Relaxed structures from a DFT study of Ti(N(CH3)2)2Cl adsorbed on Al-terminated γ-TiAl(110)

They can include metastable forms and reference structures, such as a clean host or a free molecule. Learned potentials proposed many of the starting structures, and made any amorphous part.

A slab (Al48C4ClH12N2Ti37, net moment 0.1 μB), relaxed in rev-vdW-DF2 with the first 48 atoms held:
104
Lattice="12.1905 0 0 -4.0635 11.2331 0 0 0 27.5" pbc="T T F"
Al 0 1.404 6
Al 4.064 1.404 6
Al 8.127 1.404 6
Al 0 4.212 6
Al 4.064 4.212 6
Al 8.127 4.212 6
Al 0 7.021 6
Al 4.064 7.021 6
Al 8.127 7.021 6
Al 0 9.829 6
Al 4.064 9.829 6
Al 8.127 9.829 6
Ti 2.032 0 7.404
Ti 6.095 0 7.404
Ti 10.159 0 7.404
Ti 2.032 2.808 7.404
Ti 6.095 2.808 7.404
Ti 10.159 2.808 7.404
Ti -2.032 5.617 7.404
Ti 2.032 5.617 7.404
Ti 6.095 5.617 7.404
Ti -2.032 8.425 7.404
Ti 2.032 8.425 7.404
Ti 6.095 8.425 7.404
Al 0 1.404 8.808
Al 4.064 1.404 8.808
Al 8.127 1.404 8.808
Al 0 4.212 8.808
Al 4.064 4.212 8.808
Al 8.127 4.212 8.808
Al 0 7.021 8.808
Al 4.064 7.021 8.808
Al 8.127 7.021 8.808
Al 0 9.829 8.808
Al 4.064 9.829 8.808
Al 8.127 9.829 8.808
Ti 2.032 0 10.212
Ti 6.095 0 10.212
Ti 10.159 0 10.212
Ti 2.032 2.808 10.212
Ti 6.095 2.808 10.212
Ti 10.159 2.808 10.212
Ti -2.032 5.617 10.212
Ti 2.032 5.617 10.212
Ti 6.095 5.617 10.212
Ti -2.032 8.425 10.212
Ti 2.032 8.425 10.212
Ti 6.095 8.425 10.212
Al 4.069 1.397 11.632
Al 8.123 1.399 11.626
Al -0.008 4.203 11.633
Al 4.08 4.219 11.629
Al 8.12 4.207 11.631
Al -0.004 7.008 11.628
Al 4.069 7.02 11.633
Al 8.128 7.026 11.626
Al -0.003 9.831 11.631
Al 4.065 9.827 11.622
Al 8.13 9.842 11.629
Al 0 1.42 11.662
Ti 2.112 2.808 13.047
Ti 6.088 2.81 13.041
Ti 2.049 5.595 13.041
Ti 10.13 5.595 13.035
Ti -2.011 8.422 13.029
Ti 2.018 8.41 13.029
Ti 6.092 8.444 13.033
Ti 2.037 11.228 13.045
Ti 2.021 0.025 13.074
Ti 10.179 0.025 13.07
Ti 10.078 2.79 13.132
Ti 6.125 5.621 13.057
Al 0.022 4.207 14.3
Al 0 6.996 14.342
Al 4.07 7.017 14.348
Al 8.121 7.062 14.327
Al 4.047 9.799 14.322
Al 8.142 9.825 14.332
Al 4.083 1.398 14.388
Al 8.026 1.352 14.442
Al 4.103 4.223 14.377
Al 0.005 9.827 14.358
Al 8.099 4.266 14.543
Al 0.071 1.434 14.581
Ti 10.056 2.728 15.817
N -0.351 1.679 16.518
N 8.624 4.116 16.465
H -1.522 4.734 16.597
H 0.795 3.469 16.747
H 6.963 10.955 16.735
Cl 8.616 1.049 16.795
H 9.536 6.039 16.808
H 6.728 3.299 16.901
C 9.66 4.964 17.046
C 11.687 0.416 17.27
C 0.58 2.531 17.283
H 1.547 2.017 17.44
C 7.474 3.958 17.366
H -3.58 11.167 17.409
H 7 4.937 17.558
H 9.732 4.825 18.138
H 11.251 0.599 18.269
H 0.164 2.78 18.278
H 7.778 3.513 18.33

A slab (Al48C4ClH12N2Ti37), relaxed in rev-vdW-DF2 with the first 48 atoms held:
104
Lattice="12.1905 0 0 -4.0635 11.2331 0 0 0 27.5" pbc="T T F"
Al 0 1.404 6
Al 4.064 1.404 6
Al 8.127 1.404 6
Al 0 4.212 6
Al 4.064 4.212 6
Al 8.127 4.212 6
Al 0 7.021 6
Al 4.064 7.021 6
Al 8.127 7.021 6
Al 0 9.829 6
Al 4.064 9.829 6
Al 8.127 9.829 6
Ti 2.032 0 7.404
Ti 6.095 0 7.404
Ti 10.159 0 7.404
Ti 2.032 2.808 7.404
Ti 6.095 2.808 7.404
Ti 10.159 2.808 7.404
Ti -2.032 5.617 7.404
Ti 2.032 5.617 7.404
Ti 6.095 5.617 7.404
Ti -2.032 8.425 7.404
Ti 2.032 8.425 7.404
Ti 6.095 8.425 7.404
Al 0 1.404 8.808
Al 4.064 1.404 8.808
Al 8.127 1.404 8.808
Al 0 4.212 8.808
Al 4.064 4.212 8.808
Al 8.127 4.212 8.808
Al 0 7.021 8.808
Al 4.064 7.021 8.808
Al 8.127 7.021 8.808
Al 0 9.829 8.808
Al 4.064 9.829 8.808
Al 8.127 9.829 8.808
Ti 2.032 0 10.212
Ti 6.095 0 10.212
Ti 10.159 0 10.212
Ti 2.032 2.808 10.212
Ti 6.095 2.808 10.212
Ti 10.159 2.808 10.212
Ti -2.032 5.617 10.212
Ti 2.032 5.617 10.212
Ti 6.095 5.617 10.212
Ti -2.032 8.425 10.212
Ti 2.032 8.425 10.212
Ti 6.095 8.425 10.212
Al 0.004 1.41 11.632
Al 4.06 1.412 11.629
Al 8.126 1.404 11.629
Al 8.128 4.202 11.627
Al 0.004 7.009 11.625
Al 4.057 7.006 11.627
Al 8.129 7.029 11.623
Al 0 9.828 11.63
Al 4.063 9.822 11.626
Al 8.128 9.834 11.634
Al 0.002 4.215 11.654
Al 4.061 4.217 11.656
Ti 2.041 0.009 13.042
Ti 6.146 5.613 13.032
Ti 10.114 5.613 13.028
Ti -2.028 8.427 13.042
Ti 2.031 8.406 13.022
Ti 6.092 8.417 13.041
Ti 2.044 11.221 13.026
Ti 6.074 11.226 13.033
Ti 2.032 2.838 13.112
Ti 6.098 2.814 13.056
Ti 10.154 2.81 13.058
Ti 2.025 5.585 13.174
Al -0.017 1.379 14.322
Al 4.086 1.381 14.323
Al -0.024 7.032 14.314
Al 4.085 7.024 14.313
Al 8.123 9.83 14.348
Al 8.121 1.399 14.361
Al 8.129 4.206 14.386
Al 8.13 7.03 14.361
Al 0.007 9.821 14.351
Al 4.059 9.814 14.355
Al -0.108 4.196 14.545
Al 4.17 4.195 14.542
Ti 2.032 5.35 15.967
N 0.218 4.406 16.511
N 3.836 4.392 16.509
H 3.031 2.433 16.733
H -0.905 6.219 16.689
H 4.991 6.182 16.701
H 0.984 2.434 16.756
C 4.822 5.232 17.227
C -0.756 5.268 17.219
C 3.691 3.133 17.264
C 0.337 3.152 17.278
H 5.792 4.704 17.284
H 10.455 4.758 17.273
Cl 2.044 7.174 17.31
H 4.678 2.644 17.377
H -0.659 2.684 17.393
H -0.407 5.494 18.241
H 4.472 5.459 18.248
H 0.745 3.336 18.288
H 3.285 3.315 18.275

A slab (Al48C4ClH12N2Ti37), relaxed in rev-vdW-DF2 with the first 48 atoms held:
104
Lattice="12.1905 0 0 -4.0635 11.2331 0 0 0 27.5" pbc="T T F"
Al 0 1.404 6
Al 4.064 1.404 6
Al 8.127 1.404 6
Al 0 4.212 6
Al 4.064 4.212 6
Al 8.127 4.212 6
Al 0 7.021 6
Al 4.064 7.021 6
Al 8.127 7.021 6
Al 0 9.829 6
Al 4.064 9.829 6
Al 8.127 9.829 6
Ti 2.032 0 7.404
Ti 6.095 0 7.404
Ti 10.159 0 7.404
Ti 2.032 2.808 7.404
Ti 6.095 2.808 7.404
Ti 10.159 2.808 7.404
Ti -2.032 5.617 7.404
Ti 2.032 5.617 7.404
Ti 6.095 5.617 7.404
Ti -2.032 8.425 7.404
Ti 2.032 8.425 7.404
Ti 6.095 8.425 7.404
Al 0 1.404 8.808
Al 4.064 1.404 8.808
Al 8.127 1.404 8.808
Al 0 4.212 8.808
Al 4.064 4.212 8.808
Al 8.127 4.212 8.808
Al 0 7.021 8.808
Al 4.064 7.021 8.808
Al 8.127 7.021 8.808
Al 0 9.829 8.808
Al 4.064 9.829 8.808
Al 8.127 9.829 8.808
Ti 2.032 0 10.212
Ti 6.095 0 10.212
Ti 10.159 0 10.212
Ti 2.032 2.808 10.212
Ti 6.095 2.808 10.212
Ti 10.159 2.808 10.212
Ti -2.032 5.617 10.212
Ti 2.032 5.617 10.212
Ti 6.095 5.617 10.212
Ti -2.032 8.425 10.212
Ti 2.032 8.425 10.212
Ti 6.095 8.425 10.212
Al -0.001 1.414 11.627
Al 0.002 4.213 11.629
Al 4.066 4.204 11.629
Al 8.123 4.206 11.632
Al 0.001 7.027 11.626
Al 4.064 7.021 11.63
Al 8.126 7.016 11.634
Al 0.006 9.843 11.626
Al 4.059 9.84 11.626
Al 8.125 9.82 11.623
Al 4.066 1.4 11.656
Al 8.125 1.402 11.654
Ti 1.98 0.004 13.031
Ti 10.203 0.004 13.027
Ti -2.01 5.624 13.033
Ti 2.02 5.628 13.026
Ti 6.086 5.607 13.042
Ti -2.029 8.432 13.04
Ti 2.033 8.444 13.022
Ti 6.092 8.423 13.042
Ti 2.029 2.802 13.055
Ti 6.093 2.779 13.112
Ti 10.164 2.807 13.058
Ti 6.103 0.031 13.174
Al 4.041 4.235 14.324
Al 8.144 4.238 14.321
Al 8.131 7.019 14.348
Al -0.021 9.825 14.311
Al 4.089 9.818 14.315
Al -0.002 1.41 14.386
Al 0.006 4.218 14.361
Al 0.005 7.035 14.354
Al 4.057 7.029 14.352
Al 8.124 9.819 14.361
Al 3.957 1.42 14.543
Al 8.234 1.422 14.543
Ti 6.098 0.265 15.966
N 4.288 1.213 16.509
N 7.908 1.215 16.509
H 5.075 3.178 16.745
H 7.121 3.179 16.75
H -0.913 10.644 16.693
H 4.987 10.648 16.687
C 3.309 0.361 17.222
C 8.89 0.363 17.218
H 2.334 0.879 17.279
H 9.864 0.883 17.275
C 4.421 2.47 17.271
C 7.776 2.47 17.273
Cl 2.039 9.674 17.309
H 3.43 2.949 17.385
H 8.767 2.949 17.386
H 3.66 0.133 18.243
H 8.542 0.132 18.239
H 4.828 2.286 18.282
H 7.371 2.284 18.284

A slab (Al48C4ClH12N2Ti37), relaxed in rev-vdW-DF2 with the first 48 atoms held:
104
Lattice="12.1905 0 0 -4.0635 11.2331 0 0 0 27.5" pbc="T T F"
Al 0 1.404 6
Al 4.064 1.404 6
Al 8.127 1.404 6
Al 0 4.212 6
Al 4.064 4.212 6
Al 8.127 4.212 6
Al 0 7.021 6
Al 4.064 7.021 6
Al 8.127 7.021 6
Al 0 9.829 6
Al 4.064 9.829 6
Al 8.127 9.829 6
Ti 2.032 0 7.404
Ti 6.095 0 7.404
Ti 10.159 0 7.404
Ti 2.032 2.808 7.404
Ti 6.095 2.808 7.404
Ti 10.159 2.808 7.404
Ti -2.032 5.617 7.404
Ti 2.032 5.617 7.404
Ti 6.095 5.617 7.404
Ti -2.032 8.425 7.404
Ti 2.032 8.425 7.404
Ti 6.095 8.425 7.404
Al 0 1.404 8.808
Al 4.064 1.404 8.808
Al 8.127 1.404 8.808
Al 0 4.212 8.808
Al 4.064 4.212 8.808
Al 8.127 4.212 8.808
Al 0 7.021 8.808
Al 4.064 7.021 8.808
Al 8.127 7.021 8.808
Al 0 9.829 8.808
Al 4.064 9.829 8.808
Al 8.127 9.829 8.808
Ti 2.032 0 10.212
Ti 6.095 0 10.212
Ti 10.159 0 10.212
Ti 2.032 2.808 10.212
Ti 6.095 2.808 10.212
Ti 10.159 2.808 10.212
Ti -2.032 5.617 10.212
Ti 2.032 5.617 10.212
Ti 6.095 5.617 10.212
Ti -2.032 8.425 10.212
Ti 2.032 8.425 10.212
Ti 6.095 8.425 10.212
Al 0 1.405 11.622
Al 4.067 1.397 11.642
Al 8.123 1.394 11.642
Al 0 4.214 11.625
Al 4.061 4.208 11.629
Al 8.13 4.207 11.626
Al 0.003 7.031 11.627
Al 4.061 7.023 11.624
Al 8.127 7.021 11.635
Al 0.008 9.841 11.641
Al 8.125 9.813 11.63
Al 4.058 9.84 11.654
Ti 2.014 2.804 13.036
Ti 6.09 2.795 13.047
Ti 10.177 2.8 13.039
Ti -2.022 5.62 13.026
Ti 2.014 5.625 13.026
Ti 6.104 5.601 13.036
Ti -2.079 11.223 13.032
Ti 6.147 11.22 13.039
Ti -2.012 8.437 13.059
Ti 6.075 8.427 13.065
Ti 2.029 8.454 13.066
Ti 6.092 0.001 13.158
Al -0.001 4.215 14.35
Al 4.03 4.21 14.33
Al 8.161 4.213 14.329
Al -0.001 7.018 14.347
Al 4.068 6.985 14.315
Al 0.003 1.404 14.367
Al 4.011 1.412 14.362
Al 8.177 1.416 14.351
Al 8.132 7.016 14.355
Al 8.126 9.81 14.383
Al -0.066 9.838 14.476
Al 4.131 9.808 14.535
Ti 2.126 11.186 16.013
H 6.13 3.326 16.174
N 3.769 9.923 16.499
H 2.562 8.17 16.612
H 9.279 0.229 16.794
Cl 0.255 9.951 16.89
N 6.27 1.475 17.153
C 6.204 2.918 17.19
H 4.246 7.963 17.183
C 3.383 8.658 17.154
H 5.77 9.822 17.217
C 4.903 10.508 17.244
H 7.105 3.343 17.676
H 5.321 3.257 17.769
H 3.058 8.834 18.197
H 4.639 10.681 18.302
C 6.336 0.93 18.511
H 2.329 11.061 18.51
H 7.225 1.311 19.046
H 5.432 1.204 19.086

A slab (Al48C4ClH12N2Ti37), relaxed in rev-vdW-DF2 with the first 48 atoms held:
104
Lattice="12.1905 0 0 -4.0635 11.2331 0 0 0 27.5" pbc="T T F"
Al 0 1.404 6
Al 4.064 1.404 6
Al 8.127 1.404 6
Al 0 4.212 6
Al 4.064 4.212 6
Al 8.127 4.212 6
Al 0 7.021 6
Al 4.064 7.021 6
Al 8.127 7.021 6
Al 0 9.829 6
Al 4.064 9.829 6
Al 8.127 9.829 6
Ti 2.032 0 7.404
Ti 6.095 0 7.404
Ti 10.159 0 7.404
Ti 2.032 2.808 7.404
Ti 6.095 2.808 7.404
Ti 10.159 2.808 7.404
Ti -2.032 5.617 7.404
Ti 2.032 5.617 7.404
Ti 6.095 5.617 7.404
Ti -2.032 8.425 7.404
Ti 2.032 8.425 7.404
Ti 6.095 8.425 7.404
Al 0 1.404 8.808
Al 4.064 1.404 8.808
Al 8.127 1.404 8.808
Al 0 4.212 8.808
Al 4.064 4.212 8.808
Al 8.127 4.212 8.808
Al 0 7.021 8.808
Al 4.064 7.021 8.808
Al 8.127 7.021 8.808
Al 0 9.829 8.808
Al 4.064 9.829 8.808
Al 8.127 9.829 8.808
Ti 2.032 0 10.212
Ti 6.095 0 10.212
Ti 10.159 0 10.212
Ti 2.032 2.808 10.212
Ti 6.095 2.808 10.212
Ti 10.159 2.808 10.212
Ti -2.032 5.617 10.212
Ti 2.032 5.617 10.212
Ti 6.095 5.617 10.212
Ti -2.032 8.425 10.212
Ti 2.032 8.425 10.212
Ti 6.095 8.425 10.212
Al -0.011 1.397 11.634
Al 8.128 1.402 11.64
Al -0.016 4.211 11.63
Al 4.072 4.2 11.635
Al 8.132 4.205 11.635
Al -0.003 7.019 11.627
Al 4.059 7.008 11.63
Al 8.133 7.023 11.621
Al 0.002 9.847 11.63
Al 4.059 9.822 11.616
Al 8.131 9.834 11.632
Al 4.074 1.424 11.656
Ti 2.009 5.594 13.041
Ti 6.105 5.596 13.036
Ti 10.15 5.619 13.048
Ti -2.011 8.442 13.022
Ti 2.005 8.424 13.027
Ti 6.1 8.405 13.022
Ti 6.081 11.218 13.047
Ti 2.048 0.033 13.07
Ti 6.077 0.022 13.061
Ti 1.96 2.803 13.054
Ti 10.156 2.802 13.058
Ti 6.191 2.8 13.182
Al 4.025 4.199 14.313
Al 4.044 6.996 14.334
Al 8.157 7.07 14.311
Al 4.076 9.76 14.29
Al 8.127 9.835 14.347
Al -0.029 1.39 14.385
Al -0.035 4.214 14.376
Al -0.009 7.021 14.351
Al -0.005 9.841 14.36
Al 8.21 1.291 14.514
Al 4.038 1.452 14.479
Al 8.175 4.306 14.507
Ti 6.427 2.786 15.941
H 2.089 11.031 16.346
N 7.73 1.231 16.474
N 7.673 4.303 16.514
H 5.566 4.739 16.558
H 6.581 6.149 16.644
H 9.604 2.157 16.86
H 9.754 4.145 16.898
C 7.024 0.033 16.969
Cl 4.432 2.031 17.004
C 6.535 5.098 16.99
H 3.638 10.387 16.951
C 8.922 1.431 17.318
C 8.857 4.608 17.329
H 9.032 5.699 17.34
H 9.473 0.478 17.409
H 6.689 0.184 18.011
H 6.451 5.057 18.089
H 8.652 1.77 18.334
H 8.73 4.264 18.371
